Relaxed structures from a DFT study of S on P's site in free-standing monolayer phosphorene

They can include metastable forms and reference structures, such as a clean host or a free molecule. Learned potentials proposed many of the starting structures, and made any amorphous part.

A slab (P143S, charge -2, net moment 1 μB), relaxed in r2SCAN+rVV10:
144
Lattice="19.7268 0 0 0 27.5215 0 0 0 18" pbc="T T F"
P 1.754 25.447 7.723
P 8.179 2.724 7.844
P 1.656 16.446 7.828
P 4.949 16.443 7.824
P 8.241 16.442 7.828
P 11.526 16.446 7.834
P 14.81 16.449 7.838
P 18.094 16.449 7.835
P 0.014 17.915 7.818
P 3.305 17.911 7.809
P 6.598 17.908 7.811
P 9.885 17.913 7.816
P 13.169 17.918 7.825
P 16.453 17.919 7.826
P 1.679 21.011 7.78
P 4.998 20.973 7.768
P 8.282 21.015 7.79
P 18.102 21.046 7.811
P 11.567 21.052 7.812
P 14.838 21.065 7.828
P 3.356 22.447 7.765
P 0.039 22.495 7.805
P 6.626 22.466 7.767
P 9.912 22.502 7.799
P 13.201 22.536 7.828
P 16.477 22.538 7.843
P 5.004 25.575 7.776
P 8.282 25.62 7.792
P 11.578 25.648 7.83
P 3.331 27.004 7.767
P 6.62 27.07 7.798
P 9.914 27.101 7.823
P 4.886 2.69 7.87
P 11.474 2.744 7.873
P 14.775 2.78 7.906
P 6.52 4.18 7.874
P 9.818 4.2 7.861
P 13.113 4.215 7.898
P 16.357 4.324 7.862
P 1.613 7.282 7.941
P 4.885 7.285 7.908
P 8.174 7.309 7.887
P 11.465 7.342 7.864
P 14.729 7.344 7.878
P 18.042 7.284 7.934
P 19.695 8.748 7.918
P 3.249 8.757 7.91
P 6.521 8.761 7.896
P 9.808 8.79 7.881
P 13.09 8.837 7.862
P 16.41 8.775 7.891
P 1.632 11.869 7.882
P 4.918 11.878 7.877
P 8.2 11.883 7.869
P 11.484 11.884 7.872
P 14.781 11.874 7.872
P 18.073 11.869 7.88
P 3.274 13.341 7.866
P 6.559 13.35 7.861
P 13.137 13.345 7.861
P 16.431 13.339 7.865
P 19.717 13.338 7.868
P 9.844 13.353 7.86
P 18.109 25.672 7.91
P 14.912 25.765 7.943
P 0.154 26.975 7.875
P 13.197 27.154 7.88
P 1.528 2.657 7.978
P 3.194 4.1 7.968
P 19.671 4.192 7.991
P 16.556 27.239 8.054
P 17.976 2.805 8.164
P 1.74 24.718 9.842
S 0.204 0.089 9.905
P 3.312 0.301 9.879
P 6.594 0.354 9.901
P 9.861 0.407 9.921
P 4.925 1.785 9.92
P 8.202 1.848 9.922
P 11.508 15.647 9.941
P 14.797 15.645 9.941
P 18.085 15.647 9.939
P 1.646 15.652 9.937
P 4.934 15.654 9.937
P 8.221 15.655 9.94
P 3.319 18.744 9.9
P 6.615 18.733 9.907
P 9.9 18.75 9.909
P 0.028 18.753 9.907
P 13.181 18.755 9.916
P 16.465 18.755 9.916
P 1.679 20.215 9.886
P 4.974 20.201 9.883
P 8.254 20.21 9.896
P 11.54 20.223 9.908
P 14.824 20.224 9.917
P 18.112 20.221 9.904
P 3.369 23.245 9.861
P 0.064 23.288 9.902
P 6.636 23.291 9.866
P 9.916 23.328 9.894
P 16.484 23.344 9.947
P 13.205 23.358 9.926
P 4.986 24.741 9.872
P 8.261 24.776 9.881
P 11.549 24.811 9.916
P 13.136 0.466 9.952
P 1.601 1.688 10.024
P 11.47 1.9 9.954
P 14.776 1.936 10.008
P 3.241 4.982 10.046
P 6.538 4.986 9.976
P 9.826 5.023 9.957
P 16.349 5.03 9.982
P 13.108 5.063 9.981
P 4.891 6.446 10.002
P 1.621 6.483 10.045
P 8.169 6.47 9.977
P 11.453 6.509 9.957
P 18.019 6.485 10.03
P 14.737 6.55 9.967
P 3.267 9.602 9.998
P 6.545 9.602 9.989
P 9.829 9.612 9.98
P 13.108 9.618 9.966
P 16.407 9.598 9.982
P 19.702 9.596 10.001
P 1.621 11.066 9.987
P 4.908 11.074 9.983
P 8.185 11.074 9.974
P 11.468 11.089 9.976
P 14.767 11.072 9.972
P 18.057 11.064 9.981
P 0.003 14.182 9.955
P 3.289 14.185 9.956
P 6.576 14.187 9.955
P 9.86 14.182 9.954
P 13.15 14.177 9.953
P 16.44 14.177 9.953
P 14.85 24.833 9.99
P 18.16 24.782 9.965
P 19.691 5.025 10.062
P 16.507 0.619 10.155
P 17.871 2.347 10.277

A slab (P143S, charge -2, net moment 3 μB), relaxed in r2SCAN+rVV10:
144
Lattice="19.7268 0 0 0 27.5215 0 0 0 18" pbc="T T F"
P 6.58 8.775 7.844
P 9.864 8.772 7.845
P 13.149 8.775 7.845
P 1.645 11.869 7.824
P 4.933 11.874 7.819
P 8.222 11.877 7.815
P 11.507 11.877 7.815
P 14.795 11.874 7.819
P 18.084 11.869 7.824
P 0.001 13.338 7.814
P 3.287 13.34 7.812
P 6.576 13.344 7.807
P 9.864 13.347 7.806
P 13.152 13.344 7.807
P 16.441 13.34 7.812
P 1.644 16.462 7.809
P 4.933 16.459 7.806
P 8.222 16.453 7.803
P 11.506 16.453 7.803
P 14.795 16.459 7.806
P 18.084 16.462 7.809
P 0.001 17.932 7.818
P 3.29 17.93 7.814
P 6.58 17.924 7.811
P 9.864 17.924 7.808
P 13.148 17.924 7.811
P 16.438 17.93 7.814
P 4.942 21.03 7.839
P 8.221 21.043 7.84
P 11.507 21.043 7.84
P 14.786 21.03 7.839
P 4.931 2.717 7.93
P 8.221 2.717 7.906
P 11.508 2.717 7.906
P 14.798 2.717 7.929
P 3.293 4.195 7.915
P 6.575 4.181 7.908
P 9.864 4.184 7.89
P 13.154 4.181 7.908
P 16.436 4.195 7.914
P 1.647 7.273 7.897
P 4.941 7.294 7.872
P 8.221 7.304 7.859
P 11.508 7.304 7.859
P 14.788 7.294 7.872
P 18.081 7.273 7.897
P 0.001 8.741 7.869
P 3.286 8.751 7.859
P 16.442 8.75 7.859
P 1.644 21.058 7.854
P 18.084 21.058 7.854
P 0.001 22.533 7.901
P 3.304 22.511 7.875
P 6.576 22.509 7.858
P 9.864 22.511 7.858
P 13.152 22.509 7.858
P 16.424 22.511 7.876
P 1.668 25.591 7.942
P 8.217 25.63 7.894
P 11.511 25.63 7.894
P 18.059 25.59 7.941
P 4.912 25.658 7.945
P 14.815 25.657 7.944
P 6.575 27.104 7.921
P 9.864 27.097 7.901
P 13.153 27.103 7.921
P 0.001 4.148 7.992
P 3.262 27.116 7.991
P 16.466 27.116 7.99
P 1.658 2.694 8.087
P 18.071 2.694 8.085
P 0 27.037 8.159
P 0.001 9.599 9.947
P 3.293 9.602 9.942
P 6.582 9.61 9.935
P 9.864 9.612 9.937
P 13.147 9.61 9.935
P 16.436 9.602 9.942
P 1.646 11.067 9.927
P 4.934 11.073 9.924
P 8.222 11.08 9.924
P 11.506 11.08 9.924
P 14.794 11.073 9.924
P 18.083 11.067 9.927
P 0.001 14.17 9.906
P 3.29 14.169 9.905
P 6.577 14.169 9.905
P 9.864 14.167 9.906
P 13.151 14.169 9.905
P 16.439 14.169 9.905
P 1.645 15.637 9.903
P 4.934 15.636 9.903
P 8.222 15.635 9.904
P 11.507 15.635 9.904
P 14.794 15.636 9.903
P 18.083 15.637 9.903
P 0.001 18.739 9.919
P 3.291 18.734 9.917
P 6.582 18.724 9.917
P 9.864 18.729 9.914
P 13.146 18.724 9.917
P 16.437 18.734 9.917
P 1.648 20.204 9.934
P 4.941 20.194 9.928
P 8.222 20.196 9.93
P 11.506 20.196 9.929
P 14.787 20.194 9.928
P 18.08 20.204 9.934
P 6.593 0.422 10.004
P 9.864 0.414 9.995
P 13.136 0.421 10.003
P 4.945 1.877 10.023
P 8.232 1.885 9.998
P 11.497 1.884 9.998
P 14.784 1.877 10.022
P 0.001 5.027 10.046
P 3.308 5.023 10.002
P 6.582 5.034 9.992
P 9.864 5.033 9.977
P 13.146 5.034 9.992
P 16.421 5.023 10.001
P 1.657 6.491 10.004
P 4.942 6.505 9.977
P 8.224 6.501 9.965
P 11.505 6.501 9.965
P 14.787 6.505 9.977
P 18.072 6.49 10.004
P 0 23.309 10.006
P 3.306 23.286 9.981
P 6.581 23.311 9.966
P 9.864 23.314 9.963
P 13.147 23.312 9.965
P 16.422 23.286 9.982
P 1.667 24.766 10.02
P 4.934 24.774 10.015
P 8.221 24.78 9.979
P 11.507 24.781 9.979
P 14.794 24.774 10.014
P 18.06 24.766 10.019
P 3.279 0.457 10.084
P 16.449 0.458 10.083
P 1.738 2.025 10.181
P 17.991 2.025 10.179
S -0.001 27.486 10.197

A slab (P143S, charge +1), relaxed in HSE06:
144
Lattice="19.7035 0 0 0 27.4992 0 0 0 18" pbc="T T F"
P 0 27.035 7.891
P 1.632 2.721 7.967
P 4.928 2.691 8.013
P 8.21 2.687 8.027
P 11.494 2.687 8.027
P 14.776 2.691 8.013
P 18.072 2.721 7.967
P 0 4.204 7.98
P 3.293 4.166 8.008
P 6.571 4.161 8.019
P 9.852 4.158 8.026
P 13.133 4.161 8.02
P 16.411 4.166 8.008
P 1.644 7.291 8.013
P 4.924 7.274 8.021
P 8.21 7.266 8.024
P 11.494 7.266 8.024
P 14.78 7.274 8.021
P 18.06 7.291 8.013
P 6.57 8.738 8.016
P 9.852 8.736 8.016
P 13.133 8.738 8.016
P 0 8.758 8.008
P 3.29 8.754 8.01
P 16.413 8.754 8.011
P 1.643 11.865 8.007
P 4.928 11.862 8.007
P 8.211 11.859 8.007
P 11.493 11.859 8.007
P 14.776 11.862 8.008
P 18.061 11.865 8.007
P 0 13.333 8
P 3.286 13.332 8
P 6.57 13.331 8
P 9.852 13.329 8.001
P 13.133 13.331 8.001
P 16.417 13.332 8
P 1.644 16.448 7.984
P 4.929 16.45 7.985
P 14.775 16.45 7.985
P 18.06 16.448 7.984
P 8.211 16.453 7.986
P 11.492 16.453 7.986
P 0 17.916 7.984
P 3.286 17.918 7.983
P 6.569 17.922 7.982
P 9.852 17.924 7.983
P 13.135 17.922 7.982
P 16.418 17.918 7.983
P 1.644 21.035 7.971
P 4.929 21.046 7.976
P 14.775 21.046 7.976
P 18.059 21.035 7.971
P 8.21 21.052 7.978
P 11.493 21.052 7.978
P 0 22.5 7.993
P 3.282 22.51 7.985
P 6.567 22.521 7.984
P 9.852 22.523 7.985
P 13.137 22.521 7.985
P 16.422 22.51 7.986
P 1.647 25.607 7.997
P 4.93 25.627 7.986
P 8.21 25.636 7.998
P 11.494 25.636 7.998
P 14.774 25.627 7.987
P 18.057 25.607 7.997
P 3.279 27.092 7.969
P 6.566 27.106 8.009
P 9.852 27.108 8.012
P 13.138 27.106 8.009
P 16.425 27.092 7.97
S 0 0.507 9.947
P 1.643 20.211 10.047
P 18.061 20.211 10.047
P 3.271 0.393 10.055
P 6.559 0.399 10.1
P 9.852 0.401 10.102
P 13.145 0.399 10.1
P 16.433 0.393 10.055
P 1.664 1.922 10.053
P 4.913 1.876 10.095
P 8.205 1.874 10.109
P 11.499 1.874 10.109
P 14.791 1.876 10.095
P 18.04 1.922 10.054
P 0 5.006 10.067
P 3.276 4.99 10.09
P 6.565 4.979 10.099
P 9.852 4.978 10.106
P 13.139 4.979 10.1
P 16.428 4.99 10.09
P 8.209 6.449 10.104
P 11.495 6.449 10.105
P 1.643 6.469 10.089
P 4.925 6.452 10.1
P 14.779 6.452 10.1
P 18.06 6.469 10.09
P 0 9.581 10.085
P 3.285 9.578 10.087
P 6.568 9.572 10.09
P 9.852 9.569 10.09
P 13.136 9.572 10.09
P 16.419 9.578 10.087
P 1.644 11.049 10.086
P 4.929 11.045 10.087
P 8.211 11.04 10.086
P 11.493 11.04 10.086
P 14.775 11.045 10.087
P 18.06 11.049 10.087
P 0 14.165 10.073
P 3.286 14.165 10.073
P 6.57 14.165 10.073
P 9.852 14.165 10.073
P 13.134 14.165 10.073
P 16.418 14.165 10.073
P 1.643 15.634 10.064
P 4.928 15.634 10.065
P 8.211 15.635 10.066
P 11.493 15.635 10.067
P 14.776 15.634 10.066
P 18.061 15.634 10.064
P 0 18.745 10.058
P 3.287 18.746 10.057
P 16.417 18.746 10.058
P 6.57 18.753 10.057
P 9.852 18.755 10.058
P 13.134 18.753 10.057
P 4.926 20.219 10.052
P 8.21 20.224 10.055
P 11.494 20.224 10.055
P 14.778 20.219 10.053
P 0 23.303 10.077
P 3.288 23.324 10.066
P 6.566 23.336 10.066
P 9.852 23.335 10.068
P 13.137 23.336 10.066
P 16.416 23.324 10.066
P 1.634 24.777 10.075
P 4.921 24.804 10.065
P 8.209 24.806 10.073
P 11.495 24.806 10.073
P 14.783 24.804 10.065
P 18.07 24.777 10.075

A slab (P143S, net moment 1 μB), relaxed in HSE06:
144
Lattice="19.7035 0 0 0 27.4992 0 0 0 18" pbc="T T F"
P 0 26.831 7.622
P 1.682 25.51 7.972
P 18.022 25.51 7.972
P 1.644 16.43 8.142
P 4.929 16.431 8.147
P 8.212 16.433 8.15
P 11.492 16.433 8.15
P 14.775 16.431 8.147
P 18.06 16.43 8.142
P 0 17.897 8.112
P 3.287 17.899 8.116
P 6.57 17.901 8.123
P 9.852 17.903 8.123
P 13.134 17.901 8.122
P 16.417 17.899 8.116
P 1.651 21.018 8.055
P 4.931 21.025 8.081
P 8.21 21.037 8.086
P 11.494 21.037 8.086
P 14.773 21.025 8.081
P 18.053 21.018 8.055
P 0 22.479 8.051
P 3.29 22.493 8.061
P 6.566 22.504 8.074
P 9.852 22.507 8.08
P 13.138 22.504 8.074
P 16.414 22.493 8.061
P 4.913 25.668 8.092
P 8.207 25.652 8.104
P 11.497 25.652 8.104
P 14.791 25.668 8.092
P 3.226 27.094 8.086
P 6.564 27.125 8.14
P 9.852 27.121 8.146
P 13.14 27.125 8.14
P 16.479 27.094 8.086
P 4.914 2.706 8.216
P 8.206 2.706 8.226
P 11.498 2.706 8.226
P 14.789 2.706 8.216
P 0 4.211 8.244
P 3.276 4.175 8.248
P 6.561 4.171 8.247
P 9.852 4.172 8.247
P 13.143 4.172 8.247
P 16.428 4.175 8.247
P 1.643 11.853 8.227
P 4.928 11.852 8.228
P 8.211 11.851 8.229
P 11.493 11.851 8.229
P 14.776 11.852 8.228
P 18.061 11.853 8.227
P 0 13.321 8.204
P 3.285 13.32 8.205
P 6.57 13.32 8.206
P 9.852 13.32 8.207
P 13.134 13.32 8.206
P 16.419 13.32 8.205
P 1.62 2.717 8.251
P 18.084 2.718 8.251
P 1.643 7.29 8.258
P 4.927 7.284 8.257
P 8.21 7.276 8.263
P 11.494 7.276 8.263
P 14.777 7.284 8.257
P 18.061 7.29 8.258
P 6.572 8.749 8.257
P 9.852 8.743 8.261
P 13.132 8.749 8.257
P 0 8.757 8.257
P 3.287 8.755 8.255
P 16.417 8.755 8.255
P 1.642 20.226 10.145
P 18.062 20.226 10.145
P 0 23.299 10.126
P 3.273 23.326 10.135
P 6.557 23.335 10.148
P 13.147 23.335 10.148
P 16.431 23.326 10.135
P 1.618 24.783 10.086
P 18.086 24.783 10.086
P 3.216 0.373 10.203
P 6.555 0.37 10.242
P 9.852 0.381 10.248
P 13.149 0.37 10.241
P 16.488 0.373 10.202
P 1.642 15.649 10.236
P 4.927 15.648 10.239
P 8.211 15.648 10.242
P 11.493 15.648 10.242
P 14.777 15.648 10.239
P 18.062 15.649 10.236
P 0 18.759 10.173
P 3.283 18.757 10.178
P 6.57 18.756 10.187
P 9.852 18.761 10.186
P 13.134 18.756 10.187
P 16.421 18.757 10.178
P 4.927 20.224 10.165
P 8.209 20.228 10.169
P 11.495 20.228 10.169
P 14.777 20.224 10.165
P 9.852 23.33 10.156
P 4.91 24.8 10.151
P 8.205 24.796 10.166
P 11.499 24.796 10.166
P 14.794 24.8 10.151
P 4.889 1.819 10.266
P 8.2 1.847 10.287
P 11.504 1.847 10.287
P 14.815 1.819 10.265
P 0 5.011 10.33
P 3.284 4.994 10.332
P 6.562 4.979 10.33
P 9.852 4.976 10.331
P 13.142 4.979 10.329
P 16.42 4.994 10.332
P 8.209 6.445 10.337
P 11.495 6.445 10.337
P 1.649 6.472 10.338
P 4.928 6.458 10.332
P 14.776 6.458 10.332
P 18.054 6.472 10.337
P 0 9.588 10.33
P 3.285 9.587 10.329
P 6.568 9.583 10.329
P 9.852 9.581 10.332
P 13.136 9.583 10.329
P 16.419 9.587 10.329
P 1.643 11.057 10.315
P 4.928 11.055 10.316
P 8.211 11.052 10.316
P 11.493 11.052 10.317
P 14.776 11.055 10.316
P 18.061 11.057 10.315
P 0 14.18 10.265
P 3.284 14.18 10.266
P 6.569 14.179 10.268
P 9.852 14.178 10.269
P 13.135 14.179 10.268
P 16.42 14.18 10.266
S 0 0.639 10.378
P 1.678 1.971 10.357
P 18.025 1.972 10.357

A slab (P143S, net moment 1 μB), relaxed in HSE06:
144
Lattice="19.7035 0 0 0 27.4992 0 0 0 18" pbc="T T F"
P 0 26.817 7.628
P 1.682 25.502 7.993
P 18.022 25.502 7.992
P 1.651 21.018 8.103
P 4.931 21.025 8.128
P 8.21 21.037 8.132
P 11.494 21.037 8.132
P 14.772 21.025 8.128
P 18.052 21.018 8.103
P 0 22.479 8.093
P 3.29 22.493 8.103
P 6.566 22.504 8.115
P 9.852 22.507 8.121
P 13.138 22.504 8.115
P 16.414 22.493 8.103
P 8.206 25.644 8.118
P 11.497 25.644 8.118
P 4.911 25.662 8.108
P 14.793 25.662 8.108
P 3.224 27.088 8.09
P 6.563 27.118 8.138
P 9.852 27.113 8.143
P 13.141 27.118 8.138
P 16.479 27.088 8.09
P 1.62 2.711 8.222
P 4.914 2.699 8.182
P 8.206 2.7 8.192
P 11.498 2.7 8.192
P 14.79 2.699 8.182
P 18.084 2.711 8.222
P 0 4.204 8.201
P 3.275 4.169 8.199
P 6.56 4.166 8.199
P 9.852 4.167 8.199
P 13.144 4.166 8.199
P 16.429 4.169 8.199
P 1.643 7.297 8.201
P 4.927 7.29 8.2
P 8.21 7.282 8.204
P 11.494 7.282 8.204
P 14.777 7.29 8.2
P 18.061 7.297 8.201
P 0 8.766 8.204
P 3.287 8.763 8.202
P 6.572 8.756 8.203
P 9.852 8.75 8.207
P 13.132 8.756 8.203
P 16.417 8.763 8.202
P 1.643 11.868 8.203
P 4.928 11.868 8.204
P 8.211 11.866 8.204
P 11.493 11.866 8.204
P 14.776 11.868 8.203
P 18.061 11.868 8.203
P 0 13.336 8.196
P 3.285 13.336 8.197
P 6.57 13.336 8.198
P 9.852 13.335 8.199
P 13.134 13.336 8.198
P 16.419 13.336 8.197
P 1.644 16.442 8.169
P 4.929 16.443 8.173
P 8.212 16.445 8.176
P 11.492 16.445 8.176
P 14.775 16.443 8.173
P 18.06 16.442 8.169
P 0 17.909 8.151
P 3.286 17.911 8.155
P 6.57 17.914 8.162
P 9.852 17.916 8.162
P 13.134 17.914 8.161
P 16.417 17.911 8.155
P 1.618 24.793 10.113
P 18.086 24.793 10.113
P 3.217 0.386 10.198
P 6.555 0.385 10.232
P 9.852 0.395 10.238
P 13.149 0.385 10.232
P 16.487 0.386 10.199
P 4.889 1.834 10.242
P 14.815 1.834 10.242
P 0 18.759 10.217
P 3.283 18.758 10.222
P 6.57 18.756 10.23
P 9.852 18.762 10.23
P 13.134 18.756 10.23
P 16.42 18.758 10.222
P 1.642 20.227 10.193
P 4.927 20.225 10.213
P 8.209 20.229 10.216
P 11.495 20.229 10.216
P 14.776 20.225 10.213
P 18.062 20.227 10.193
P 0 23.309 10.164
P 3.274 23.337 10.172
P 6.557 23.347 10.184
P 9.852 23.342 10.191
P 13.147 23.347 10.184
P 16.429 23.337 10.173
P 4.911 24.812 10.175
P 8.206 24.809 10.188
P 11.498 24.809 10.188
P 14.793 24.812 10.175
P 8.2 1.862 10.261
P 11.504 1.862 10.261
P 1.68 1.987 10.337
P 18.024 1.987 10.337
P 0 5.02 10.279
P 3.284 5.003 10.277
P 6.562 4.987 10.276
P 9.852 4.984 10.277
P 13.142 4.987 10.276
P 16.419 5.003 10.277
P 1.65 6.48 10.28
P 4.928 6.466 10.275
P 8.209 6.452 10.279
P 11.495 6.452 10.279
P 14.776 6.466 10.275
P 18.054 6.48 10.28
P 0 9.583 10.283
P 3.285 9.581 10.281
P 6.569 9.578 10.281
P 9.852 9.576 10.284
P 13.135 9.578 10.281
P 16.419 9.581 10.281
P 4.928 11.049 10.282
P 8.211 11.046 10.282
P 11.493 11.046 10.282
P 14.776 11.049 10.282
P 1.643 11.052 10.282
P 18.06 11.052 10.282
P 0 14.172 10.268
P 3.284 14.172 10.269
P 6.569 14.171 10.27
P 9.852 14.17 10.271
P 13.135 14.171 10.27
P 16.42 14.172 10.269
P 1.642 15.641 10.255
P 4.927 15.64 10.258
P 8.211 15.64 10.26
P 11.493 15.64 10.26
P 14.777 15.64 10.258
P 18.062 15.641 10.255
S 0 0.656 10.372

A slab (P143S, charge -1), relaxed in HSE06:
144
Lattice="19.7035 0 0 0 27.4992 0 0 0 18" pbc="T T F"
P -0.001 26.873 7.51
P 1.643 25.506 7.838
P 18.06 25.505 7.836
P 1.641 11.86 7.917
P 4.925 11.86 7.92
P 8.21 11.858 7.923
P 11.494 11.858 7.923
P 14.779 11.86 7.92
P 18.063 11.86 7.917
P 0 13.331 7.898
P 3.283 13.329 7.901
P 6.568 13.328 7.906
P 9.852 13.327 7.908
P 13.136 13.329 7.906
P 16.421 13.329 7.901
P 1.641 16.464 7.891
P 4.923 16.463 7.898
P 8.209 16.46 7.9
P 11.494 16.46 7.9
P 14.781 16.463 7.898
P 18.063 16.464 7.891
P 0 17.934 7.88
P 3.282 17.934 7.893
P 6.567 17.93 7.904
P 9.852 17.929 7.905
P 13.137 17.93 7.904
P 16.421 17.934 7.893
P 1.647 21.051 7.901
P 4.915 21.054 7.932
P 8.205 21.055 7.933
P 11.498 21.055 7.933
P 14.788 21.054 7.932
P 18.057 21.051 7.901
P 0 22.511 7.874
P 3.279 22.531 7.914
P 6.559 22.521 7.943
P 9.852 22.52 7.947
P 13.144 22.52 7.942
P 16.425 22.531 7.914
P 1.641 7.26 8.003
P 4.925 7.259 8.001
P 8.208 7.254 8.009
P 11.496 7.254 8.009
P 14.78 7.259 8
P 18.063 7.26 8.003
P 0 8.73 7.975
P 3.283 8.729 7.973
P 6.569 8.726 7.975
P 9.852 8.721 7.979
P 13.135 8.726 7.974
P 16.421 8.729 7.973
P 4.893 25.675 7.978
P 8.202 25.652 7.991
P 11.501 25.652 7.991
P 14.81 25.675 7.976
P 3.193 27.086 7.975
P 6.554 27.118 8.028
P 9.852 27.116 8.033
P 13.15 27.118 8.027
P 16.51 27.085 7.973
P 1.601 2.66 8.115
P 4.909 2.669 8.077
P 8.204 2.682 8.08
P 11.5 2.682 8.079
P 14.796 2.669 8.075
P 18.105 2.66 8.114
P 3.257 4.123 8.077
P 6.552 4.139 8.072
P 9.852 4.146 8.071
P 13.152 4.139 8.071
P 16.448 4.122 8.076
P 0 4.168 8.073
P 0 9.596 10.036
P 3.283 9.594 10.033
P 6.566 9.591 10.033
P 9.852 9.59 10.036
P 13.138 9.591 10.033
P 16.421 9.594 10.033
P 1.642 11.063 10.007
P 4.925 11.061 10.007
P 8.209 11.058 10.009
P 11.495 11.058 10.009
P 14.779 11.061 10.007
P 18.062 11.063 10.007
P 0 14.171 9.971
P 3.28 14.17 9.973
P 6.565 14.167 9.976
P 9.852 14.166 9.978
P 13.139 14.167 9.976
P 16.424 14.17 9.973
P 1.64 15.64 9.971
P 4.923 15.636 9.973
P 8.209 15.633 9.974
P 11.495 15.633 9.974
P 14.781 15.636 9.973
P 18.064 15.64 9.971
P 6.563 18.741 9.985
P 9.852 18.743 9.985
P 13.14 18.741 9.985
P 0 18.754 9.967
P 3.274 18.75 9.977
P 16.429 18.75 9.977
P 1.638 20.225 9.989
P 4.923 20.212 10
P 8.207 20.209 9.999
P 11.497 20.209 9.999
P 14.781 20.212 9.999
P 18.066 20.225 9.989
P 0 23.318 9.984
P 3.254 23.332 10.009
P 6.548 23.335 10.021
P 9.852 23.326 10.028
P 13.156 23.335 10.02
P 16.449 23.332 10.008
P 1.61 24.808 9.988
P 4.898 24.796 10.029
P 8.203 24.789 10.047
P 11.501 24.789 10.047
P 14.806 24.796 10.028
P 18.094 24.807 9.987
P 3.198 0.372 10.087
P 6.552 0.374 10.124
P 9.852 0.39 10.128
P 13.153 0.374 10.123
P 16.507 0.372 10.086
P 4.879 1.814 10.139
P 14.825 1.814 10.137
P 0 5.026 10.141
P 3.282 5.008 10.136
P 6.56 5.002 10.131
P 9.852 5.001 10.131
P 13.145 5.001 10.129
P 16.422 5.007 10.135
P 1.649 6.486 10.103
P 4.921 6.476 10.093
P 8.207 6.468 10.101
P 11.498 6.467 10.101
P 14.783 6.475 10.092
P 18.055 6.486 10.103
P 8.196 1.853 10.152
P 11.508 1.853 10.151
P 1.694 2.009 10.26
P 18.01 2.009 10.259
S 0 0.725 10.49

A slab (P143S, charge -1), relaxed in HSE06:
144
Lattice="19.7035 0 0 0 27.4992 0 0 0 18" pbc="T T F"
P 3.381 4.346 7.819
P 4.998 7.328 7.81
P 8.256 7.326 7.805
P 11.544 7.29 7.835
P 0.036 8.726 7.846
P 13.198 8.74 7.833
P 16.467 8.735 7.845
P 3.317 8.758 7.816
P 6.632 8.822 7.793
P 9.913 8.773 7.815
P 1.657 11.863 7.806
P 4.942 11.869 7.798
P 8.233 11.878 7.8
P 11.516 11.878 7.799
P 14.797 11.872 7.807
P 18.079 11.863 7.81
P 0.015 13.334 7.809
P 3.295 13.335 7.805
P 6.583 13.341 7.802
P 9.873 13.349 7.801
P 13.157 13.345 7.804
P 16.44 13.337 7.808
P 11.472 16.447 7.814
P 14.763 16.449 7.812
P 1.633 16.453 7.822
P 4.911 16.453 7.823
P 8.19 16.451 7.819
P 18.054 16.451 7.815
P 3.271 17.925 7.839
P 6.55 17.923 7.836
P 9.83 17.919 7.828
P 13.114 17.914 7.823
P 16.406 17.916 7.823
P 19.693 17.922 7.832
P 14.711 20.974 7.837
P 8.245 2.729 7.886
P 11.538 2.7 7.88
P 14.828 2.655 7.926
P 4.943 2.781 7.893
P 6.613 4.205 7.878
P 9.904 4.179 7.858
P 13.201 4.151 7.883
P 1.689 7.264 7.869
P 14.833 7.262 7.859
P 18.098 7.257 7.886
P 1.623 21.043 7.882
P 11.429 21.017 7.859
P 18.03 21.01 7.854
P 4.881 21.061 7.894
P 8.147 21.051 7.879
P 16.354 22.446 7.854
P 3.245 22.534 7.93
P 6.515 22.533 7.911
P 9.799 22.503 7.883
P 13.085 22.467 7.855
P 19.667 22.493 7.897
P 17.958 25.442 7.859
P 8.134 25.626 7.923
P 11.432 25.598 7.896
P 14.716 25.561 7.902
P 13.093 27.046 7.903
P 16.381 26.994 7.899
P 6.511 27.125 7.947
P 9.799 27.076 7.905
P 18.2 2.607 8.045
P 16.532 4.048 7.996
P 0.05 4.175 7.962
P 1.61 25.644 8.03
P 4.806 25.729 8.029
P 1.769 2.819 8.105
P 19.556 26.958 8.054
P 3.165 27.206 8.121
P 3.381 5.04 9.925
P 9.891 5.037 9.919
P 13.178 5 9.946
P 6.614 5.076 9.934
P 8.266 6.522 9.89
P 11.547 6.483 9.916
P 14.829 6.455 9.944
P 4.988 6.562 9.895
P 0.032 9.583 9.908
P 3.32 9.585 9.889
P 6.613 9.607 9.877
P 9.889 9.602 9.888
P 13.172 9.592 9.898
P 16.448 9.59 9.908
P 1.673 11.05 9.886
P 4.955 11.06 9.878
P 8.251 11.079 9.882
P 11.532 11.063 9.879
P 14.809 11.062 9.888
P 18.093 11.052 9.892
P 3.285 14.147 9.886
P 6.57 14.148 9.884
P 0.002 14.151 9.887
P 9.856 14.153 9.883
P 13.138 14.158 9.883
P 16.423 14.156 9.885
P 1.644 15.617 9.893
P 4.926 15.615 9.894
P 8.208 15.618 9.891
P 11.493 15.625 9.889
P 14.779 15.625 9.887
P 18.064 15.622 9.889
P 3.259 18.721 9.927
P 6.538 18.721 9.923
P 9.814 18.717 9.914
P 13.096 18.702 9.911
P 16.39 18.711 9.908
P 19.678 18.718 9.918
P 1.615 20.188 9.944
P 8.176 20.191 9.941
P 11.458 20.179 9.928
P 14.736 20.169 9.916
P 18.029 20.182 9.925
P 16.334 23.21 9.942
P 13.07 23.268 9.941
P 17.962 24.684 9.949
P 16.391 0.334 9.983
P 9.84 0.43 9.97
P 13.107 0.375 9.975
P 6.561 0.503 9.988
P 14.77 1.811 9.98
P 8.234 1.927 9.966
P 11.5 1.871 9.956
P 4.926 1.979 9.996
P 0.052 5.028 10.012
P 16.477 4.993 10.025
P 1.713 6.492 9.96
P 18.101 6.488 9.983
P 4.897 20.191 9.953
P 3.246 23.313 10.027
P 6.512 23.337 9.998
P 9.793 23.309 9.966
P 19.641 23.257 9.987
P 14.724 24.715 9.97
P 8.163 24.795 9.994
P 11.448 24.757 9.964
S 19.441 0.032 10.084
P 18.124 1.707 10.113
P 1.57 24.747 10.065
P 4.87 24.811 10.067
P 3.199 0.661 10.171
P 1.812 2.371 10.207
